Relaxed structures from a DFT study of Sc in place of Al paired with O in place of N at the 180° domain wall on (10-10) in wurtzite AlN

They can include metastable forms and reference structures, such as a clean host or a free molecule. Learned potentials proposed many of the starting structures, and made any amorphous part.

The defect with the wall at one place (Al107N107OSc, charge +1), relaxed in r2SCAN+rVV10:
216
Lattice="9.9454 0 0 0 9.3111 0 -0.0006 1.5534 24.2525" pbc="T T T"
N 2.728 2.242 0.941
Al 4.647 2.242 0.945
N 7.7 2.242 0.941
Al 9.62 2.242 0.941
N 2.728 5.347 0.941
Al 4.647 5.346 0.944
N 7.7 5.346 0.941
Al 9.619 5.347 0.941
N 2.728 8.45 0.942
Al 4.647 8.45 0.945
N 7.7 8.45 0.941
Al 9.619 8.45 0.943
N 0.258 0.691 1.81
Al 2.145 0.69 1.798
N 5.231 0.69 1.814
Al 7.118 0.69 1.799
N 0.259 3.794 1.806
Al 2.146 3.794 1.797
N 5.231 3.794 1.813
Al 7.117 3.794 1.797
N 0.258 6.898 1.81
Al 2.145 6.898 1.798
N 5.231 6.898 1.814
Al 7.118 6.898 1.799
N 2.736 0.691 3.601
Al 4.63 0.691 3.601
N 7.709 0.691 3.602
Al 9.604 0.691 3.596
N 2.738 3.794 3.598
Al 4.631 3.794 3.6
N 7.708 3.794 3.601
Al 9.603 3.794 3.59
N 2.736 6.898 3.601
Al 4.63 6.898 3.601
N 7.709 6.898 3.603
Al 9.604 6.897 3.596
N 0.25 2.246 4.485
Al 2.148 2.244 4.483
N 5.222 2.242 4.497
Al 7.119 2.243 4.485
N 0.25 5.342 4.485
Al 2.148 5.344 4.483
N 5.222 5.346 4.497
Al 7.119 5.346 4.485
N 0.249 8.45 4.488
Al 2.148 8.45 4.484
N 5.222 8.45 4.499
Al 7.12 8.45 4.486
N 2.735 2.245 6.284
Al 4.631 2.244 6.279
N 7.705 2.244 6.289
Al 9.603 2.252 6.263
N 2.735 5.344 6.284
Al 4.631 5.345 6.279
N 7.705 5.345 6.289
Al 9.603 5.337 6.263
N 2.732 8.45 6.288
Al 4.629 8.45 6.281
N 7.707 8.45 6.291
Al 9.606 8.45 6.268
N 0.244 0.704 7.152
Al 2.142 0.696 7.163
N 5.222 0.69 7.186
Al 7.115 0.693 7.164
N 0.246 3.794 7.179
Al 2.144 3.794 7.171
N 5.218 3.794 7.186
Al 7.113 3.794 7.171
N 0.244 6.885 7.152
Al 2.142 6.893 7.163
N 5.222 6.899 7.186
Al 7.115 6.896 7.164
Al 9.609 0.709 8.925
Al 9.609 6.88 8.925
N 2.733 0.702 8.966
Al 4.619 0.705 8.963
N 7.701 0.683 8.989
N 2.726 3.795 8.975
Al 4.623 3.795 8.968
N 7.706 3.795 8.974
Al 9.606 3.795 8.963
N 2.733 6.887 8.966
Al 4.619 6.884 8.963
N 7.701 6.906 8.989
N 0.277 8.45 9.727
Al 2.155 8.45 9.819
Al 7.048 8.45 9.786
N 0.238 2.239 9.872
Al 2.137 2.245 9.862
N 5.216 2.244 9.873
Al 7.105 2.25 9.852
Al 2.137 5.344 9.862
N 5.216 5.345 9.873
Al 7.105 5.339 9.852
N 0.237 5.35 9.872
N 5.187 8.45 9.883
N 7.706 2.226 11.651
N 2.741 2.252 11.659
Al 4.618 2.256 11.665
Al 9.602 2.272 11.672
N 2.741 5.337 11.659
Al 4.618 5.334 11.665
Al 9.602 5.317 11.672
N 7.706 5.363 11.651
N 2.661 8.45 11.665
Al 4.568 8.45 11.673
O 7.559 8.45 11.66
Sc 9.673 8.45 11.672
N 0.226 3.795 12.546
Al 2.148 3.795 12.54
N 5.22 3.795 12.537
Al 7.132 3.795 12.533
N 5.179 6.905 12.538
N 5.179 9.995 12.538
N 0.264 0.808 12.618
N 0.264 6.782 12.618
Al 7.062 6.844 12.554
Al 2.174 6.862 12.567
Al 2.174 10.038 12.567
Al 7.062 10.057 12.554
Al 0.335 3.795 14.434
N 2.256 3.795 14.413
Al 5.318 3.795 14.425
N 7.241 3.795 14.402
N 2.287 6.899 14.435
Al 5.288 6.901 14.44
N 7.226 6.906 14.394
N 2.287 10.002 14.435
Al 5.289 10 14.44
N 7.226 9.995 14.394
Al 0.369 6.876 14.478
Al 0.369 10.025 14.478
N 4.735 2.248 15.291
Al 7.817 2.244 15.285
Al 2.847 2.254 15.299
N 9.7 2.252 15.315
Al 2.847 5.336 15.299
N 4.735 5.341 15.291
Al 7.817 5.346 15.285
N 9.7 5.338 15.315
Al 2.85 8.451 15.308
N 4.734 8.45 15.3
Al 7.818 8.451 15.286
N 9.708 8.45 15.29
Al 0.356 2.249 17.11
N 2.252 2.246 17.085
Al 5.329 2.245 17.096
N 7.222 2.242 17.072
Al 0.356 5.341 17.11
N 2.252 5.344 17.085
Al 5.329 5.346 17.096
N 7.222 5.349 17.072
Al 0.355 8.451 17.104
N 2.249 8.451 17.088
Al 5.332 8.451 17.101
N 7.227 8.451 17.072
Al 2.84 3.795 17.987
N 4.737 3.795 17.976
Al 7.809 3.795 17.978
N 9.706 3.795 17.988
Al 2.838 6.897 17.985
N 4.737 6.898 17.974
Al 7.812 6.898 17.978
N 9.709 6.898 17.978
Al 2.838 10.004 17.985
N 4.737 10.003 17.974
Al 7.811 10.004 17.978
N 9.709 10.003 17.978
Al 0.35 3.795 19.783
N 2.249 3.795 19.771
Al 5.323 3.795 19.776
N 7.22 3.795 19.764
Al 0.35 6.899 19.779
N 2.249 6.899 19.769
Al 5.323 6.899 19.776
N 7.221 6.899 19.763
Al 0.35 10.003 19.778
N 2.249 10.003 19.769
Al 5.323 10.003 19.775
N 7.221 10.003 19.763
Al 2.84 2.243 20.663
N 4.735 2.243 20.661
Al 7.812 2.244 20.658
N 9.707 2.242 20.664
Al 2.84 5.347 20.663
N 4.735 5.347 20.661
Al 7.812 5.347 20.658
N 9.707 5.348 20.664
Al 2.84 8.451 20.661
N 4.735 8.451 20.66
Al 7.812 8.451 20.658
N 9.707 8.451 20.662
N 7.213 2.243 22.448
N 7.213 5.347 22.448
N 2.241 8.451 22.45
N 7.213 8.451 22.447
Al 0.353 2.243 22.463
N 2.241 2.243 22.451
Al 5.326 2.244 22.462
Al 0.353 5.348 22.463
N 2.241 5.348 22.451
Al 5.326 5.347 22.462
Al 0.353 8.451 22.462
Al 5.326 8.451 22.461
Al 2.825 3.795 23.317
N 4.745 3.795 23.321
Al 7.796 3.795 23.315
N 9.716 3.795 23.319
Al 2.825 6.9 23.317
N 4.745 6.899 23.321
Al 7.796 6.899 23.315
N 9.716 6.9 23.32
Al 2.825 10.003 23.317
N 4.744 10.003 23.321
Al 7.797 10.003 23.315
N 9.716 10.003 23.321

The defect with the wall at one place (Al107N107OSc, charge +1), relaxed in r2SCAN+rVV10:
216
Lattice="9.9454 0 0 0 9.3111 0 -0.0006 1.5534 24.2525" pbc="T T T"
N 2.73 2.242 0.94
Al 4.649 2.242 0.944
N 7.701 2.242 0.941
Al 9.621 2.242 0.942
N 2.73 5.346 0.94
Al 4.649 5.346 0.944
N 7.701 5.346 0.941
Al 9.621 5.346 0.942
N 2.73 8.449 0.941
Al 4.649 8.45 0.945
N 7.701 8.45 0.942
Al 9.621 8.449 0.944
N 0.26 0.69 1.81
Al 2.147 0.69 1.798
N 5.232 0.69 1.814
Al 7.119 0.69 1.8
N 0.26 3.794 1.807
Al 2.147 3.794 1.796
N 5.232 3.794 1.813
Al 7.119 3.794 1.798
N 0.26 6.897 1.811
Al 2.147 6.898 1.798
N 5.232 6.898 1.814
Al 7.119 6.898 1.8
N 2.737 0.691 3.601
Al 4.631 0.691 3.601
N 7.71 0.691 3.604
Al 9.605 0.691 3.597
N 2.739 3.794 3.598
Al 4.632 3.794 3.6
N 7.709 3.794 3.602
Al 9.604 3.794 3.591
N 2.737 6.898 3.601
Al 4.631 6.898 3.602
N 7.71 6.898 3.604
Al 9.605 6.897 3.597
N 0.25 2.246 4.486
Al 2.149 2.244 4.483
N 5.223 2.242 4.497
Al 7.12 2.243 4.487
N 0.25 5.343 4.486
Al 2.149 5.344 4.483
N 5.223 5.346 4.497
Al 7.12 5.346 4.487
N 0.25 8.45 4.489
Al 2.148 8.45 4.485
N 5.223 8.45 4.499
Al 7.121 8.45 4.487
N 2.736 2.245 6.284
Al 4.631 2.244 6.279
N 7.706 2.244 6.292
Al 9.603 2.252 6.265
N 2.736 5.344 6.284
Al 4.631 5.345 6.279
N 7.706 5.345 6.292
Al 9.603 5.337 6.265
N 2.732 8.45 6.288
Al 4.629 8.45 6.281
N 7.708 8.45 6.293
Al 9.606 8.45 6.269
N 0.244 0.704 7.154
Al 2.142 0.696 7.164
N 5.222 0.69 7.187
Al 7.115 0.693 7.168
N 0.245 3.794 7.181
Al 2.145 3.795 7.172
N 5.218 3.794 7.187
Al 7.114 3.795 7.175
N 0.244 6.886 7.154
Al 2.142 6.893 7.164
N 5.222 6.899 7.187
Al 7.116 6.896 7.168
Al 9.606 0.71 8.925
Al 9.606 6.88 8.925
N 2.733 0.702 8.966
Al 4.618 0.705 8.963
N 7.7 0.683 8.993
N 2.726 3.795 8.975
Al 4.622 3.795 8.967
N 7.705 3.795 8.979
Al 9.604 3.795 8.964
N 2.733 6.887 8.966
Al 4.619 6.884 8.963
N 7.7 6.907 8.993
N 0.276 8.45 9.728
Al 2.157 8.45 9.822
Al 7.051 8.45 9.799
N 0.236 2.239 9.874
Al 2.139 2.246 9.866
N 5.216 2.244 9.874
Al 7.107 2.249 9.862
Al 2.139 5.344 9.866
N 5.216 5.345 9.873
Al 7.107 5.34 9.862
N 0.237 5.35 9.874
N 5.188 8.45 9.883
N 7.698 2.224 11.662
N 2.734 2.253 11.661
Al 4.62 2.255 11.659
Al 9.606 2.272 11.671
N 2.734 5.337 11.661
Al 4.62 5.335 11.659
Al 9.606 5.317 11.671
N 7.698 5.365 11.662
Sc 9.675 8.45 11.667
N 2.654 8.45 11.665
Al 4.571 8.45 11.667
O 7.552 8.45 11.666
N 0.239 3.795 12.572
Al 2.135 3.795 12.565
N 5.222 3.795 12.562
Al 7.111 3.795 12.562
N 0.279 6.782 12.641
Al 7.048 6.842 12.593
Al 2.157 6.861 12.586
N 5.188 6.907 12.559
Al 2.157 10.039 12.586
N 5.188 9.994 12.559
N 0.278 10.118 12.641
Al 7.048 10.059 12.593
N 7.715 3.795 14.344
N 7.71 6.909 14.332
N 7.71 9.992 14.332
N 2.736 3.795 14.355
Al 4.626 3.795 14.37
Al 9.605 3.795 14.381
N 2.742 6.896 14.37
Al 4.62 6.898 14.388
Al 9.606 6.875 14.412
N 2.742 10.005 14.37
Al 4.62 10.003 14.388
Al 9.606 10.026 14.412
Al 2.153 2.249 15.244
N 5.218 2.244 15.224
Al 7.134 2.248 15.231
Al 2.153 5.341 15.244
N 5.219 5.346 15.224
Al 7.134 5.342 15.231
N 0.23 8.45 15.234
Al 2.155 8.45 15.237
N 5.216 8.45 15.228
Al 7.128 8.45 15.235
N 0.231 2.257 15.263
N 0.231 5.333 15.263
Al 0.344 2.248 17.139
N 2.264 2.245 17.111
Al 5.315 2.243 17.115
N 7.237 2.242 17.096
Al 0.344 5.341 17.14
N 2.264 5.345 17.111
Al 5.315 5.347 17.115
N 7.237 5.348 17.097
Al 0.342 8.451 17.127
N 2.26 8.451 17.104
Al 5.315 8.451 17.119
N 7.238 8.451 17.098
Al 2.848 3.795 17.979
N 4.735 3.795 17.974
Al 7.816 3.795 17.973
N 9.701 3.795 17.994
Al 2.844 6.899 17.975
N 4.732 6.899 17.974
Al 7.817 6.898 17.974
N 9.703 6.899 17.983
Al 2.844 10.002 17.975
N 4.732 10.002 17.974
Al 7.817 10.003 17.974
N 9.703 10.002 17.983
Al 0.356 3.795 19.789
N 2.252 3.795 19.769
Al 5.328 3.795 19.778
N 7.223 3.795 19.764
Al 0.356 6.9 19.784
N 2.252 6.899 19.766
Al 5.327 6.899 19.778
N 7.223 6.899 19.763
Al 0.356 10.002 19.784
N 2.252 10.002 19.766
Al 5.328 10.003 19.778
N 7.223 10.003 19.763
Al 2.842 2.243 20.659
N 4.737 2.243 20.659
Al 7.814 2.243 20.657
N 9.709 2.242 20.664
Al 2.842 5.348 20.659
N 4.737 5.347 20.659
Al 7.814 5.347 20.657
N 9.709 5.348 20.664
Al 2.842 8.451 20.658
N 4.737 8.451 20.659
Al 7.813 8.451 20.657
N 9.709 8.451 20.663
N 2.243 2.243 22.449
N 7.215 2.243 22.448
N 2.243 5.348 22.45
N 7.215 5.347 22.448
N 2.243 8.451 22.449
N 7.215 8.451 22.448
Al 0.356 2.243 22.464
Al 5.329 2.243 22.461
Al 0.356 5.348 22.464
Al 5.329 5.347 22.461
Al 0.356 8.451 22.463
Al 5.329 8.451 22.461
Al 2.827 3.795 23.315
N 4.747 3.795 23.32
Al 7.798 3.795 23.315
N 9.718 3.795 23.32
Al 2.827 6.899 23.316
N 4.747 6.899 23.32
Al 7.798 6.899 23.315
N 9.718 6.9 23.32
Al 2.827 10.003 23.316
N 4.747 10.003 23.32
Al 7.798 10.003 23.316
N 9.718 10.002 23.321
